Relaxed structures from a DFT study of Rh on Pt's site in free-standing monolayer 1T-PtS2

They can include metastable forms and reference structures, such as a clean host or a free molecule. Learned potentials proposed many of the starting structures, and made any amorphous part.

A slab (Pt24RhS50, charge +2, net moment 1 μB), relaxed in HSE06:
75
Lattice="17.6268 0 0 -8.8134 15.2653 0 0 0 18" pbc="T T F"
S 15.787 1.069 7.693
S 1.754 1.022 7.817
S 5.322 1.025 7.809
S 12.315 1.029 7.826
S -0.011 4.079 7.794
S 3.53 4.085 7.833
S 10.561 4.078 7.849
S 14.076 4.092 7.824
S -1.774 7.113 7.84
S 1.773 7.114 7.844
S 10.588 10.136 7.809
S -3.532 10.162 7.828
S 3.542 10.176 7.845
S 7.043 10.165 7.836
S -5.27 13.216 7.757
S -1.754 13.242 7.826
S 1.771 13.246 7.839
S 5.285 13.237 7.798
S 8.807 13.222 7.811
S 8.815 1.021 7.854
S 7.053 4.078 7.851
S 5.286 7.125 7.862
S 8.807 7.114 7.851
S 12.336 7.121 7.856
S 0.005 10.176 7.93
Rh 17.531 0.041 8.791
Pt 14.098 0.021 9.013
Pt 1.753 3.041 9.009
Pt 15.842 3.056 9.01
Pt -7.044 12.2 8.974
Pt -3.534 12.217 9.027
Pt 7.062 12.223 9.017
Pt -5.285 15.263 8.972
Pt 7.05 0.007 9.064
Pt 10.582 0.013 9.072
Pt 5.288 3.052 9.053
Pt 8.809 3.056 9.079
Pt 12.327 3.061 9.057
Pt -0.004 6.087 9.053
Pt 3.529 6.096 9.078
Pt 7.048 6.106 9.084
Pt 10.57 6.107 9.08
Pt 14.092 6.098 9.073
Pt -1.779 9.146 9.057
Pt 1.784 9.149 9.061
Pt 5.3 9.16 9.078
Pt 8.816 9.154 9.054
Pt 12.334 9.154 9.067
Pt 0.005 12.236 9.055
Pt 3.545 12.227 9.053
S -7.124 14.283 10.129
S -0.031 1.981 10.192
S 3.511 2.011 10.238
S -5.308 11.222 10.249
S 8.832 11.211 10.243
S -3.564 14.253 10.246
S 7.084 14.295 10.203
S 7.038 2.034 10.294
S 10.578 2.04 10.3
S 14.103 2.038 10.256
S -1.758 5.063 10.279
S 1.75 5.05 10.275
S 5.283 5.075 10.302
S 8.81 5.089 10.307
S 12.335 5.084 10.3
S -3.527 8.142 10.3
S 0.002 8.12 10.271
S 3.531 8.139 10.302
S 7.059 8.149 10.304
S 10.572 8.149 10.296
S -1.782 11.208 10.264
S 1.785 11.208 10.269
S 5.316 11.223 10.279
S 0 14.252 10.296
S 3.554 14.26 10.278

A slab (Pt24RhS50, charge +2, net moment 1 μB), relaxed in HSE06:
75
Lattice="17.6268 0 0 -8.8134 15.2653 0 0 0 18" pbc="T T F"
S 15.765 0.956 7.611
S 12.299 0.996 7.739
S 5.236 13.191 7.722
S 5.295 1.024 7.796
S 8.801 1.009 7.789
S 1.73 1.081 7.803
S 0.052 4.013 7.791
S 14.183 3.994 7.794
S 3.527 4.059 7.799
S 7.068 4.079 7.774
S 10.605 4.072 7.776
S -1.744 7.092 7.783
S 1.748 7.104 7.8
S 5.292 7.126 7.769
S 12.376 7.121 7.796
S 8.838 7.154 7.783
S -3.537 10.191 7.78
S -0.022 10.166 7.788
S 3.496 10.163 7.774
S 7.045 10.214 7.779
S 10.565 10.249 7.8
S -1.78 13.233 7.789
S 1.729 13.21 7.783
S -5.321 13.285 7.771
S 8.748 13.389 7.828
Pt 5.252 15.232 8.918
Pt 7.047 0.002 9.019
Pt 3.511 0.052 9.006
Rh 17.465 0.267 8.998
Pt 15.95 2.899 9.001
Pt 12.359 3.025 8.98
Pt 5.317 3.064 9.012
Pt 8.829 3.059 8.997
Pt 0.009 6.072 9.024
Pt 3.54 6.111 9.011
Pt 7.07 6.122 8.993
Pt 10.594 6.113 9.004
Pt 14.127 6.056 9.001
Pt -1.782 9.145 9
Pt 1.745 9.146 9.009
Pt 5.284 9.162 8.988
Pt 8.809 9.195 9.006
Pt 12.324 9.179 9.001
Pt -3.558 12.232 8.998
Pt -0.028 12.201 9.014
Pt 3.497 12.19 8.995
Pt 7.009 12.249 8.996
Pt 10.515 12.312 9
Pt 1.747 15.252 8.996
Pt 1.804 3.064 9.086
S 10.597 2.036 10.207
S 14.121 1.958 10.212
S 7.074 2.051 10.234
S -1.742 4.976 10.208
S 5.317 5.104 10.224
S 8.829 5.099 10.218
S 12.353 5.053 10.221
S -3.547 8.105 10.207
S -0.021 8.114 10.228
S 3.535 8.145 10.218
S 7.053 8.156 10.217
S 10.566 8.156 10.223
S -5.35 11.238 10.202
S -1.807 11.185 10.223
S 1.742 11.18 10.233
S 5.277 11.191 10.211
S 8.778 11.249 10.23
S -0.008 14.242 10.238
S 3.531 14.238 10.207
S -3.56 14.268 10.225
S 7.006 14.303 10.205
S -7.165 14.381 10.169
S 3.579 2.057 10.283
S 1.795 5.108 10.266
S 0.095 2.084 10.389

A slab (Pt24RhS50, charge +2, net moment 1 μB), relaxed in rev-vdW-DF2:
75
Lattice="17.756 0 0 -8.878 15.3771 0 0 0 18" pbc="T T F"
S 15.909 0.979 7.614
S 12.396 1.014 7.711
S -3.561 10.258 7.745
S -1.795 13.333 7.745
S 1.749 13.313 7.734
S 5.295 13.301 7.701
S -5.356 13.372 7.746
S 5.31 1.044 7.775
S 8.857 1.029 7.756
S 1.737 1.086 7.769
S 14.27 4.046 7.77
S 0.048 4.059 7.777
S 3.549 4.102 7.794
S 7.105 4.118 7.77
S 10.666 4.11 7.76
S -1.756 7.147 7.759
S 1.769 7.161 7.791
S 5.335 7.181 7.772
S 8.895 7.198 7.775
S 12.457 7.168 7.773
S -0.015 10.243 7.751
S 3.539 10.242 7.756
S 7.107 10.281 7.77
S 10.644 10.292 7.783
S 8.84 13.45 7.808
Pt 5.31 15.355 8.915
Pt 3.52 0.043 9.008
Pt 7.087 0.003 8.999
Rh 17.633 0.208 9
Pt -1.702 2.949 9
Pt 5.342 3.091 9.023
Pt 8.883 3.083 9.001
Pt 12.447 3.055 8.969
Pt -3.526 6.108 9.001
Pt 0.009 6.126 9.034
Pt 3.566 6.162 9.031
Pt 7.119 6.167 9.015
Pt 10.668 6.157 9.012
Pt -5.331 9.234 9.001
Pt -1.789 9.217 8.992
Pt 1.766 9.226 9.004
Pt 5.331 9.24 9.006
Pt 8.875 9.253 9.016
Pt -3.573 12.318 8.987
Pt -0.023 12.296 8.99
Pt 3.531 12.296 8.983
Pt -7.143 12.37 9.001
Pt 7.08 12.351 8.996
Pt 1.76 15.37 8.973
Pt 1.803 3.081 9.088
S 10.672 2.048 10.214
S 14.22 1.988 10.225
S 7.117 2.056 10.25
S -1.761 5.041 10.231
S 12.446 5.093 10.243
S -3.559 8.172 10.23
S -0.015 8.196 10.244
S -5.358 11.305 10.219
S -1.804 11.273 10.229
S 1.759 11.283 10.235
S 5.319 11.3 10.23
S -0.007 14.348 10.233
S -7.193 14.445 10.191
S -3.579 14.362 10.235
S 3.553 14.356 10.21
S 7.066 14.412 10.241
S 3.589 2.064 10.302
S 1.802 5.149 10.292
S 5.352 5.142 10.271
S 8.894 5.134 10.254
S 3.558 8.222 10.251
S 7.107 8.22 10.259
S 10.653 8.213 10.258
S 8.853 11.325 10.255
S 0.076 2.089 10.386

A slab (Pt24RhS50, charge +1, net moment 2 μB), relaxed in rev-vdW-DF2:
75
Lattice="17.756 0 0 -8.878 15.3771 0 0 0 18" pbc="T T F"
S 15.937 1.052 7.703
S 1.766 1.027 7.801
S 5.344 1.031 7.766
S 8.879 1.016 7.801
S 12.421 1.028 7.779
S -0.006 4.103 7.778
S 3.547 4.108 7.788
S 7.1 4.105 7.785
S 10.649 4.103 7.782
S 14.197 4.108 7.779
S -1.771 7.176 7.804
S 1.769 7.174 7.809
S 5.316 7.182 7.804
S 8.873 7.176 7.785
S 12.437 7.18 7.802
S -3.546 10.25 7.793
S 10.657 10.234 7.767
S 0 10.251 7.805
S 3.55 10.257 7.809
S 7.093 10.25 7.789
S -5.318 13.322 7.751
S -1.771 13.323 7.793
S 1.779 13.322 7.803
S 5.322 13.331 7.778
S 8.87 13.333 7.802
Rh 17.692 0.036 8.86
Pt 3.552 0 8.987
Pt 7.099 -0.001 9.034
Pt 10.66 0.003 9.037
Pt 14.209 0.012 9.012
Pt 1.768 3.067 9.018
Pt 5.327 3.077 9.024
Pt 8.875 3.076 9.03
Pt 12.424 3.079 9.023
Pt 15.971 3.068 9.011
Pt 3.55 6.148 9.045
Pt 14.205 6.145 9.038
Pt 7.099 6.153 9.033
Pt 10.652 6.153 9.03
Pt -5.328 9.231 9.035
Pt -1.777 9.226 9.049
Pt 5.329 9.228 9.045
Pt 8.877 9.225 9.025
Pt -7.102 12.301 8.987
Pt -3.554 12.303 9.029
Pt -0.001 12.303 9.049
Pt 7.106 12.311 9.019
Pt -0.003 6.142 9.055
Pt 1.777 9.226 9.052
Pt 3.557 12.309 9.055
S -0.015 2.019 10.244
S -7.154 14.382 10.197
S 7.123 14.379 10.245
S 3.551 2.039 10.255
S 7.096 2.052 10.273
S 10.656 2.057 10.277
S 14.203 2.052 10.265
S -1.78 5.11 10.284
S 1.775 5.109 10.289
S 5.329 5.12 10.282
S 8.876 5.127 10.269
S 12.424 5.12 10.277
S -3.556 8.199 10.29
S -0.001 8.198 10.289
S 3.554 8.199 10.297
S 7.108 8.202 10.283
S 10.649 8.205 10.274
S -5.338 11.291 10.264
S -1.784 11.282 10.289
S 1.779 11.279 10.289
S 5.341 11.285 10.289
S 8.888 11.282 10.256
S -3.569 14.355 10.264
S 0.001 14.358 10.289
S 3.564 14.364 10.283

A slab (Pt24RhS50, net moment 1 μB), relaxed in rev-vdW-DF2:
75
Lattice="17.756 0 0 -8.878 15.3771 0 0 0 18" pbc="T T F"
S 15.969 1.028 7.747
S 0.001 4.107 7.746
S 14.194 4.108 7.739
S 10.654 10.238 7.739
S -5.321 13.324 7.745
S 8.874 13.316 7.747
S 1.769 1.022 7.803
S 5.339 1.03 7.751
S 8.879 1.02 7.767
S 12.422 1.023 7.752
S 3.561 4.109 7.752
S 7.102 4.101 7.759
S 10.649 4.099 7.752
S -1.774 7.178 7.758
S 1.778 7.18 7.765
S 5.322 7.18 7.768
S 8.874 7.173 7.753
S 12.428 7.175 7.75
S 7.097 10.246 7.753
S -3.549 10.252 7.757
S 0.003 10.253 7.766
S 3.551 10.256 7.772
S -1.771 13.327 7.764
S 1.779 13.325 7.771
S 5.324 13.325 7.757
Rh 8.867 15.371 8.898
Pt 7.101 0 9.008
Pt 10.658 0.001 9.009
Pt -1.777 3.075 8.976
Pt 1.772 3.081 8.988
Pt 5.327 3.075 9.001
Pt 8.878 3.074 9.003
Pt 12.428 3.076 8.992
Pt -0.001 6.15 9.004
Pt 3.551 6.15 9.009
Pt 7.101 6.151 9.004
Pt 10.652 6.15 8.996
Pt 14.203 6.15 8.995
Pt -1.776 9.226 9.005
Pt 1.776 9.227 9.014
Pt 5.33 9.229 9.01
Pt 8.878 9.225 8.993
Pt 12.427 9.225 8.994
Pt -7.103 12.3 8.975
Pt -3.552 12.301 9.003
Pt 0.001 12.302 9.014
Pt 3.556 12.304 9.021
Pt 7.1 12.303 8.994
Pt -5.323 15.372 8.987
Pt 5.327 15.374 8.994
S -0.011 2.027 10.205
S 3.548 2.048 10.239
S 10.657 2.053 10.248
S 14.21 2.052 10.228
S -1.78 5.123 10.24
S 1.771 5.125 10.25
S 8.878 5.126 10.242
S 12.429 5.125 10.238
S -3.554 8.2 10.246
S 7.107 8.203 10.249
S 10.653 8.202 10.238
S -5.331 11.274 10.239
S 8.882 11.28 10.228
S -3.554 14.349 10.249
S -7.127 14.354 10.204
S 7.123 14.364 10.223
S 7.1 2.051 10.251
S 5.326 5.124 10.252
S -0.003 8.199 10.253
S 3.552 8.201 10.26
S -1.779 11.275 10.252
S 1.775 11.277 10.26
S 5.33 11.277 10.261
S 0 14.353 10.259
S 3.553 14.355 10.261

A slab (Pt24RhS50, charge -1), relaxed in rev-vdW-DF2:
75
Lattice="17.756 0 0 -8.878 15.3771 0 0 0 18" pbc="T T F"
S -1.78 7.171 7.747
S 1.78 7.171 7.747
S -3.558 10.25 7.747
S 0 10.252 7.739
S 3.558 10.25 7.747
S -1.778 13.333 7.747
S 1.778 13.333 7.747
S 1.764 1.019 7.77
S 5.332 1.032 7.755
S 8.878 1.033 7.758
S 12.424 1.032 7.756
S 15.991 1.019 7.771
S 0 4.092 7.758
S 3.56 4.102 7.755
S 7.106 4.102 7.768
S 10.651 4.102 7.768
S 14.196 4.102 7.756
S 5.334 7.172 7.758
S 8.878 7.172 7.768
S 12.422 7.172 7.758
S 7.106 10.243 7.756
S 10.65 10.243 7.756
S -5.335 13.331 7.758
S 5.334 13.331 7.759
S 8.878 13.339 7.77
Rh 0 0 9.001
Pt 3.543 0 9
Pt 7.101 0 9
Pt 10.654 0 9
Pt 14.213 0 9.002
Pt -1.772 3.069 9.001
Pt 1.772 3.069 9
Pt 5.324 3.074 9.008
Pt 8.878 3.075 9.013
Pt 12.432 3.074 9.008
Pt 0 6.147 8.992
Pt -3.551 6.15 9
Pt 3.551 6.15 9
Pt 7.102 6.151 9.013
Pt 10.654 6.151 9.013
Pt -5.327 9.227 9
Pt -1.776 9.226 8.987
Pt 1.776 9.226 8.987
Pt 5.327 9.227 9
Pt 8.878 9.23 9.009
Pt -7.107 12.309 9.001
Pt -3.554 12.304 8.992
Pt 0 12.302 8.987
Pt 3.554 12.304 8.993
Pt 7.106 12.309 9.001
S 0 2.038 10.232
S 3.544 2.046 10.242
S 14.212 2.046 10.243
S -1.772 5.135 10.245
S 1.772 5.135 10.244
S -3.544 8.205 10.242
S 0 8.205 10.232
S 3.544 8.205 10.242
S -5.317 11.275 10.244
S -1.773 11.275 10.232
S 1.772 11.275 10.232
S 5.317 11.275 10.245
S 8.878 11.285 10.243
S -3.545 14.345 10.244
S 0 14.344 10.242
S 3.545 14.345 10.245
S -7.113 14.358 10.232
S 7.113 14.358 10.233
S 7.1 2.044 10.253
S 10.655 2.044 10.253
S 5.32 5.127 10.253
S 8.878 5.126 10.261
S 12.436 5.127 10.253
S 7.098 8.206 10.253
S 10.658 8.206 10.253
